Relaxed surfaces of CsInS2 (I4/mcm)

Miller indices refer to the conventional cell with roughly a = 8.3 Å, c = 6.8 Å. A slab's termination, or an adsorbate's site, needn't be the most stable one. Unless it was free, the lattice is the bulk crystal's, which may come from another functional.

A (110) slab (6 Cs, 6 In and 12 S atoms), relaxed in r2SCAN+rVV10:
24
Lattice="6.7983 0 0 -3.2898 5.9493 0 0 0 33.9476" pbc="T T F"
Cs 2.631 4.462 8.404
S 4.276 1.487 9.272
In 3.354 0.038 11.103
In -1.599 2.937 11.103
S 0.807 3.578 11.099
S -2.342 5.346 11.099
S 4.276 1.487 12.921
Cs 0.877 1.487 14.038
Cs 2.631 4.462 14.035
S -0.768 4.462 15.157
S 5.843 0.567 16.974
S 2.71 2.408 16.974
In 5.151 2.976 16.974
In 0.112 5.947 16.974
S -0.768 4.462 18.791
Cs 0.877 1.487 19.909
Cs 2.631 4.462 19.913
S 4.276 1.487 21.026
In 3.354 0.038 22.845
In -1.599 2.937 22.845
S 0.807 3.578 22.848
S -2.342 5.346 22.848
S 4.276 1.487 24.676
Cs 2.631 4.462 25.544

A (101) slab (6 Cs, 6 In and 12 S atoms), relaxed in r2SCAN+rVV10:
24
Lattice="6.7983 0 0 -1.7542 6.5681 0 0 0 30.6464" pbc="T T F"
Cs 1.224 5.22 8.006
S 4.661 3.98 8.291
S 1.092 1.278 9.322
In 5.645 2.252 9.48
S 4.664 0.427 10.834
Cs 2.63 3.556 11.266
In -1.459 6.489 11.254
S -0.689 4.186 11.798
S 1.034 0.841 13.478
Cs 4.368 1.871 13.961
In 0.126 5.145 14.018
S 2.567 4.908 14.526
S -0.594 4.018 16.12
In 1.847 3.782 16.629
Cs 6.158 0.488 16.685
S 2.693 1.517 17.169
S 2.661 4.741 18.849
In 3.432 2.438 19.392
Cs -0.657 5.371 19.381
S 5.861 1.931 19.812
In 4.881 0.107 21.167
S 2.635 1.08 21.325
S 4.11 4.947 22.356
Cs 0.749 3.707 22.64

A (211) slab (8 Cs, 8 In and 16 S atoms), relaxed in r2SCAN+rVV10:
32
Lattice="6.7983 0 0 -1.5356 10.6737 0 0 0 27.8038" pbc="T T F"
Cs 2.91 7.304 8.018
S 0.849 1.123 8.623
S 4.112 3.911 8.856
In 3.171 1.794 8.961
S -0.74 7.57 9.145
Cs 0.728 4.594 9.613
S 2.472 10.28 9.682
In 0.009 9.794 9.911
Cs 5.972 2.046 11.53
In 5.124 7.308 11.473
S 2.679 6.837 11.695
S -0.834 9.531 12.24
S 2.502 2.571 12.396
S 5.817 5.289 12.756
In 3.363 4.826 13.021
Cs 2.617 10.194 13.133
Cs 0.892 7.631 14.67
In 1.682 2.325 14.783
S 6.026 1.862 15.048
S 2.542 4.58 15.407
S 4.342 8.294 15.564
S 2.365 0.314 16.109
Cs 5.871 5.105 16.274
In 5.183 10.517 16.331
In 3.5 8.031 17.893
S 1.037 7.544 18.122
Cs 4.316 2.557 18.191
S 4.248 10.255 18.659
In 1.873 5.357 18.843
S 0.932 3.24 18.948
S 4.195 6.028 19.181
Cs 0.599 10.52 19.786

A (312) slab (10 Cs, 10 In and 20 S atoms), relaxed in r2SCAN+rVV10 with the first 14 atoms held:
40
Lattice="6.7983 0 0 0.2187 16.6955 0 0 0 26.8134" pbc="T T F"
S 0.768 0.149 11.572
S 4.465 14.107 11.716
Cs 4.167 0.928 12.363
Cs 0.877 9.276 12.363
S 0.798 12.792 13.011
S 4.276 10.055 13.155
In 1.645 4.042 13.407
In 5.153 12.39 13.407
S 2.522 6.377 13.659
S 6.001 3.64 13.802
Cs 5.921 7.156 14.45
Cs 2.631 15.503 14.45
S 2.333 2.324 15.098
S 6.031 16.283 15.242
Cs 4.802 13.68 7.89
S 4.098 0.316 8.78
S 1.091 14.207 9.04
S 5.928 10.551 9.36
In 2.342 16.207 9.642
S 2.629 7.817 9.68
In 4.968 8.489 9.842
Cs 6.062 3.195 9.861
Cs 2.592 11.409 10.128
S 5.781 6.494 11.003
S 2.525 3.737 11.094
In 3.313 6.073 11.309
In 6.881 14.494 11.351
In 6.715 1.937 15.463
In 3.486 10.358 15.504
S 4.274 12.694 15.719
S 1.018 9.938 15.811
Cs 4.206 5.023 16.685
In 1.83 7.942 16.972
Cs 0.736 13.236 16.952
S 4.17 8.614 17.133
In 4.456 0.225 17.172
S 0.871 5.881 17.453
S 5.707 2.224 17.773
S 2.7 16.115 18.034
Cs 1.996 2.752 18.924

A (413) slab (14 Cs, 14 In and 28 S atoms), relaxed in r2SCAN+rVV10 with the first 26 atoms held:
56
Lattice="6.7983 0 0 1.9729 23.0181 0 0 0 27.7314" pbc="T T F"
S 5.842 7.068 11.543
S 4.465 14.653 11.648
S 2.522 4.356 11.935
In 3.399 6.704 11.974
Cs 4.386 18.213 11.974
Cs 0.877 9.9 12.731
In 1.864 21.409 12.731
S 0.768 0.738 12.77
S 7.596 13.46 13.057
S 6.219 21.044 13.161
S 4.276 10.747 13.448
Cs 4.167 1.586 13.487
In 5.153 13.095 13.487
In 1.645 4.782 14.244
Cs 2.631 16.291 14.244
S 2.522 7.13 14.283
S 2.552 19.851 14.57
S 6.001 4.417 14.675
Cs 5.921 7.977 15.001
S 6.031 17.138 14.962
In 6.908 19.486 15.001
In 3.399 11.173 15.758
S 4.276 13.521 15.797
Cs 4.386 22.682 15.758
S 2.333 3.224 16.084
S 0.957 10.809 16.188
S 4.177 4.651 8.294
Cs 0.875 5.832 8.386
S 0.897 1.871 8.681
In 3.202 2.639 8.877
Cs 6.433 20.378 9.463
S 5.988 10.968 9.663
Cs 2.643 12.136 9.994
S 4.044 0.705 10.15
S 2.63 8.329 10.239
In 4.97 9.009 10.309
In 1.585 0.28 10.454
S 2.829 20.929 10.459
Cs 6.038 3.636 11.133
S 7.753 17.333 11.055
In 6.794 15.344 11.728
In 6.802 2.533 16.004
Cs 7.559 14.241 16.598
S 5.843 0.544 16.677
In 5.213 17.597 17.277
S 5.942 19.966 17.272
In 1.828 8.868 17.422
S 4.169 9.548 17.492
S 2.754 17.172 17.581
Cs 4.155 5.741 17.738
S 0.811 6.909 18.068
Cs 2.338 20.517 18.269
In 3.596 15.238 18.854
S 5.901 16.006 19.051
Cs 5.923 12.045 19.345
S 2.621 13.226 19.438

A (100) slab (6 Cs, 6 In and 12 S atoms), relaxed in r2SCAN+rVV10:
24
Lattice="6.9068 0 0 0 8.2814 0 0 0 27.2315" pbc="T T F"
S 3.453 1.327 8.276
S 0 6.954 8.276
In 1.727 0 9.473
In 5.18 0 9.473
Cs 1.727 4.141 9.503
Cs 5.18 4.141 9.503
S 0 1.331 10.752
S 3.453 6.951 10.752
S 3.453 2.864 12.324
S 0 5.418 12.324
Cs 1.727 0 13.616
Cs 5.18 0 13.616
In 1.727 4.141 13.616
In 5.18 4.141 13.616
S 0 2.864 14.907
S 3.453 5.418 14.907
S 3.453 1.331 16.48
S 0 6.951 16.48
Cs 1.727 4.141 17.729
Cs 5.18 4.141 17.729
In 1.727 0 17.759
In 5.18 0 17.759
S 0 1.327 18.955
S 3.453 6.954 18.955

A (413) slab (14 Cs, 14 In and 28 S atoms), relaxed in r2SCAN+rVV10 with the first 24 atoms held:
56
Lattice="6.7983 0 0 1.9729 23.0181 0 0 0 26.2178" pbc="T T F"
Cs 0.877 9.9 11.217
In 1.864 21.409 11.217
S 0.768 0.738 11.256
S 7.596 13.46 11.543
S 6.219 21.044 11.648
S 4.276 10.747 11.935
Cs 4.167 1.586 11.974
In 5.153 13.095 11.974
In 1.645 4.782 12.731
Cs 2.631 16.291 12.731
S 2.522 7.13 12.77
S 2.552 19.851 13.057
S 6.001 4.417 13.161
S 6.031 17.138 13.448
Cs 5.921 7.977 13.487
In 6.908 19.486 13.487
In 3.399 11.173 14.244
Cs 4.386 22.682 14.244
S 4.276 13.521 14.283
S 2.333 3.224 14.57
S 0.957 10.809 14.675
S 5.812 0.512 14.962
In 6.689 2.86 15.001
Cs 7.675 14.369 15.001
Cs 6.557 20.323 7.832
S 5.932 10.968 8.301
S 4.109 0.678 8.459
Cs 2.609 12.088 8.477
S 2.61 8.25 8.696
In 4.937 8.961 8.865
S 2.859 20.923 8.942
Cs 6.046 3.661 9.273
In 4.1 22.977 9.379
S 7.718 17.315 9.513
S 5.755 7.019 10.137
S 4.389 14.683 10.206
In 6.739 15.345 10.237
Cs 4.372 18.272 10.343
In 3.292 6.626 10.441
S 2.513 4.274 10.452
In 5.261 17.642 15.777
S 6.039 19.995 15.766
Cs 4.181 5.996 15.875
In 1.814 8.923 15.981
S 4.163 9.585 16.012
S 2.798 17.25 16.081
S 0.835 6.953 16.705
In 4.453 1.291 16.839
Cs 2.507 20.607 16.945
S 5.694 3.346 17.276
In 3.616 15.308 17.352
S 5.943 16.019 17.522
Cs 5.944 12.18 17.741
S 2.471 0.572 17.758
S 2.621 13.3 17.916
Cs 1.995 3.945 18.386
